Relaxed structures: Hg3NI3

In Hg3NI3, every I atom was replaced by Cl or Br. Each began in the structure of Hg3NI3, and the atoms and the lattice relaxed within its symmetry.

Hg3NI3 (Pm), relaxed in HSE06 (our DFT code):
{"group": "Pm", "cell": {"a": 7.297, "b": 4.15, "c": 7.39, "beta": 92.02}, "sites": [["Hg", "1a", 0.0373, 0, 0.9313], ["Hg", "1a", 0.5695, 0, 0.8368], ["Hg", "1b", 0.8564, 0.5, 0.6036], ["I", "1a", 0.348, 0, 0.1315], ["I", "1b", 0.3486, 0.5, 0.6234], ["I", "1b", 0.8381, 0.5, 0.2147], ["N", "1a", 0.8366, 0, 0.7211]]}

Hg3NI3 (Pm), relaxed in SOGGA (VASP):
{"group": "Pm", "cell": {"a": 7.108, "b": 4.102, "c": 7.149, "beta": 91.76}, "sites": [["Hg", "1a", 0.8303, 0, 0.5666], ["Hg", "1a", 0.9462, 0, 0.0376], ["Hg", "1b", 0.6055, 0.5, 0.8673], ["I", "1a", 0.1486, 0, 0.3582], ["I", "1b", 0.194, 0.5, 0.8289], ["I", "1b", 0.6256, 0.5, 0.3335], ["N", "1a", 0.7123, 0, 0.8425]]}

Hg3NI3 (Pm), relaxed in LDA (Quantum ESPRESSO):
{"group": "Pm", "cell": {"a": 7.036, "b": 4.057, "c": 7.087, "beta": 91.26}, "sites": [["Hg", "1a", 0.8227, 0, 0.5641], ["Hg", "1a", 0.953, 0, 0.034], ["Hg", "1b", 0.6117, 0.5, 0.8738], ["I", "1a", 0.147, 0, 0.3587], ["I", "1b", 0.1972, 0.5, 0.8235], ["I", "1b", 0.6163, 0.5, 0.3347], ["N", "1a", 0.7146, 0, 0.8457]]}

Hg3NI3 (Pm), relaxed in r2SCAN+rVV10 (our DFT code):
{"group": "Pm", "cell": {"a": 7.188, "b": 4.135, "c": 7.191, "beta": 92.04}, "sites": [["Hg", "1a", 0.0503, 0, 0.9185], ["Hg", "1a", 0.5799, 0, 0.858], ["Hg", "1b", 0.8478, 0.5, 0.5989], ["I", "1a", 0.3482, 0, 0.1508], ["I", "1b", 0.3385, 0.5, 0.6312], ["I", "1b", 0.8343, 0.5, 0.195], ["N", "1a", 0.8354, 0, 0.7102]]}

Hg3NI3 (Pm), relaxed in HISS+SOC (our DFT code):
{"group": "Pm", "cell": {"a": 7.247, "b": 4.09, "c": 7.312, "beta": 91.95}, "sites": [["Hg", "1a", 0.0333, 0, 0.9401], ["Hg", "1a", 0.5657, 0, 0.8265], ["Hg", "1b", 0.8628, 0.5, 0.612], ["I", "1a", 0.3515, 0, 0.1284], ["I", "1b", 0.3455, 0.5, 0.6154], ["I", "1b", 0.8369, 0.5, 0.2166], ["N", "1a", 0.8388, 0, 0.7234]]}

Hg3NI3 (Pm), relaxed in AM05 (SIESTA):
{"group": "Pm", "cell": {"a": 7.062, "b": 4.13, "c": 7.202, "beta": 90.47}, "sites": [["Hg", "1a", 0.8638, 0, 0.5842], ["Hg", "1a", 0.9163, 0, 0.0549], ["Hg", "1b", 0.5909, 0.5, 0.851], ["I", "1a", 0.1677, 0, 0.3437], ["I", "1b", 0.1687, 0.5, 0.8283], ["I", "1b", 0.6543, 0.5, 0.3327], ["N", "1a", 0.7008, 0, 0.8398]]}

Hg3NCl3 (Pm), unstable to distortion according to a learned potential, relaxed in PBEsol (our DFT code):
{"group": "Pm", "cell": {"a": 6.35, "b": 4.009, "c": 6.704, "beta": 90.68}, "sites": [["Cl", "1a", 0.1666, 0, 0.3368], ["Cl", "1b", 0.1536, 0.5, 0.8345], ["Cl", "1b", 0.6858, 0.5, 0.333], ["Hg", "1a", 0.8961, 0, 0.587], ["Hg", "1a", 0.9021, 0, 0.0772], ["Hg", "1b", 0.5681, 0.5, 0.8335], ["N", "1a", 0.6901, 0, 0.8326]]}

Hg3NCl3 (Pm), unstable to distortion according to a learned potential, relaxed in r2SCAN (our DFT code):
{"group": "Pm", "cell": {"a": 6.42, "b": 4.047, "c": 6.753, "beta": 90.89}, "sites": [["Cl", "1a", 0.1642, 0, 0.3378], ["Cl", "1b", 0.1565, 0.5, 0.836], ["Cl", "1b", 0.6811, 0.5, 0.3314], ["Hg", "1a", 0.8973, 0, 0.5888], ["Hg", "1a", 0.9006, 0, 0.0773], ["Hg", "1b", 0.5712, 0.5, 0.8316], ["N", "1a", 0.6916, 0, 0.8315]]}

Hg3NBr3 (Pm), relaxed in PBEsol (our DFT code):
{"group": "Pm", "cell": {"a": 6.635, "b": 4.038, "c": 6.898, "beta": 91.67}, "sites": [["Br", "1a", 0.167, 0, 0.3424], ["Br", "1b", 0.1641, 0.5, 0.8323], ["Br", "1b", 0.6637, 0.5, 0.337], ["Hg", "1a", 0.8792, 0, 0.5827], ["Hg", "1a", 0.9116, 0, 0.0667], ["Hg", "1b", 0.58, 0.5, 0.8393], ["N", "1a", 0.697, 0, 0.8341]]}

Hg3NBr3 (Pm), relaxed in r2SCAN (our DFT code):
{"group": "Pm", "cell": {"a": 6.743, "b": 4.082, "c": 6.949, "beta": 91.06}, "sites": [["Br", "1a", 0.1611, 0, 0.3384], ["Br", "1b", 0.1706, 0.5, 0.8357], ["Br", "1b", 0.6608, 0.5, 0.3337], ["Hg", "1a", 0.8901, 0, 0.5906], ["Hg", "1a", 0.8994, 0, 0.0714], ["Hg", "1b", 0.5815, 0.5, 0.8329], ["N", "1a", 0.699, 0, 0.8319]]}

Hg3NBr3 (Pm), relaxed in SOGGA (VASP):
{"group": "Pm", "cell": {"a": 6.605, "b": 4.037, "c": 6.873, "beta": 91.62}, "sites": [["Br", "1a", 0.1717, 0, 0.3429], ["Br", "1b", 0.1599, 0.5, 0.8345], ["Br", "1b", 0.6679, 0.5, 0.3326], ["Hg", "1a", 0.8839, 0, 0.5848], ["Hg", "1a", 0.9077, 0, 0.0704], ["Hg", "1b", 0.5774, 0.5, 0.8366], ["N", "1a", 0.694, 0, 0.8328]]}

Hg3NBr3 (Pm), relaxed in HISS+SOC (our DFT code):
{"group": "Pm", "cell": {"a": 6.78, "b": 4.013, "c": 6.971, "beta": 91.78}, "sites": [["Br", "1a", 0.1458, 0, 0.3407], ["Br", "1b", 0.1854, 0.5, 0.8345], ["Br", "1b", 0.6539, 0.5, 0.3462], ["Hg", "1a", 0.8688, 0, 0.5793], ["Hg", "1a", 0.9159, 0, 0.058], ["Hg", "1b", 0.5845, 0.5, 0.8416], ["N", "1a", 0.7082, 0, 0.8341]]}

Hg3NBr3 (Pm), relaxed in AM05 (SIESTA):
{"group": "Pm", "cell": {"a": 6.572, "b": 4.036, "c": 6.913, "beta": 98.14}, "sites": [["Br", "1a", 0.1875, 0, 0.3795], ["Br", "1b", 0.1477, 0.5, 0.863], ["Br", "1b", 0.679, 0.5, 0.3038], ["Hg", "1a", 0.8884, 0, 0.5906], ["Hg", "1a", 0.9055, 0, 0.0768], ["Hg", "1b", 0.5692, 0.5, 0.809], ["N", "1a", 0.6852, 0, 0.8117]]}

Hg3NBr3 (Pm), held on the lattice of Hg3NI3, relaxed in HSE06 (our DFT code) (doubtful: two programs disagree under PBEsol):
{"group": "Pm", "cell": {"a": 7.304, "b": 4.151, "c": 7.389, "beta": 92.16}, "sites": [["Br", "1a", 0.3275, 0, 0.1071], ["Br", "1b", 0.3967, 0.5, 0.651], ["Br", "1b", 0.8403, 0.5, 0.2275], ["Hg", "1a", 0.0456, 0, 0.905], ["Hg", "1a", 0.5781, 0, 0.8665], ["Hg", "1b", 0.8199, 0.5, 0.5824], ["N", "1a", 0.8265, 0, 0.7229]]}

Hg3NBr3 (Pm), held on the lattice of Hg3NI3, relaxed in PBEsol (our DFT code) (doubtful: two programs disagree under PBEsol):
{"group": "Pm", "cell": {"a": 7.176, "b": 4.108, "c": 7.178, "beta": 91.48}, "sites": [["Br", "1a", 0.3273, 0, 0.1235], ["Br", "1b", 0.3924, 0.5, 0.6539], ["Br", "1b", 0.839, 0.5, 0.2059], ["Hg", "1a", 0.0457, 0, 0.9111], ["Hg", "1a", 0.5773, 0, 0.8714], ["Hg", "1b", 0.8241, 0.5, 0.5805], ["N", "1a", 0.8287, 0, 0.7161]]}

Hg3NBr3 (Pm), held on the lattice of Hg3NI3, relaxed in r2SCAN (our DFT code) (doubtful: two programs disagree under PBEsol):
{"group": "Pm", "cell": {"a": 7.272, "b": 4.172, "c": 7.311, "beta": 92.1}, "sites": [["Br", "1a", 0.3288, 0, 0.1162], ["Br", "1b", 0.3916, 0.5, 0.6559], ["Br", "1b", 0.8338, 0.5, 0.2142], ["Hg", "1a", 0.0501, 0, 0.9022], ["Hg", "1a", 0.5836, 0, 0.875], ["Hg", "1b", 0.8193, 0.5, 0.5812], ["N", "1a", 0.8274, 0, 0.7178]]}

Hg3NBr3 (Pm), held on the lattice of Hg3NI3, relaxed in SOGGA (VASP):
{"group": "Pm", "cell": {"a": 7.117, "b": 4.102, "c": 7.149, "beta": 91.59}, "sites": [["Br", "1a", 0.1284, 0, 0.3313], ["Br", "1b", 0.1999, 0.5, 0.8421], ["Br", "1b", 0.6585, 0.5, 0.3793], ["Hg", "1a", 0.8647, 0, 0.5739], ["Hg", "1a", 0.9165, 0, 0.0455], ["Hg", "1b", 0.5825, 0.5, 0.8321], ["N", "1a", 0.712, 0, 0.8303]]}

Hg3NBr3 (Pm), held on the lattice of Hg3NI3, relaxed in r2SCAN+rVV10 (our DFT code):
{"group": "Pm", "cell": {"a": 7.188, "b": 4.136, "c": 7.189, "beta": 92.17}, "sites": [["Br", "1a", 0.3327, 0, 0.1264], ["Br", "1b", 0.3746, 0.5, 0.6601], ["Br", "1b", 0.8328, 0.5, 0.2021], ["Hg", "1a", 0.0549, 0, 0.9032], ["Hg", "1a", 0.5845, 0, 0.8761], ["Hg", "1b", 0.8257, 0.5, 0.5817], ["N", "1a", 0.8292, 0, 0.7129]]}

Hg3NBr3 (Pm), held on the lattice of Hg3NI3, relaxed in HISS+SOC (our DFT code):
{"group": "Pm", "cell": {"a": 7.248, "b": 4.088, "c": 7.313, "beta": 91.85}, "sites": [["Br", "1a", 0.3284, 0, 0.1056], ["Br", "1b", 0.3816, 0.5, 0.6539], ["Br", "1b", 0.8439, 0.5, 0.2275], ["Hg", "1a", 0.0456, 0, 0.9074], ["Hg", "1a", 0.5756, 0, 0.8592], ["Hg", "1b", 0.8306, 0.5, 0.5857], ["N", "1a", 0.8288, 0, 0.7231]]}
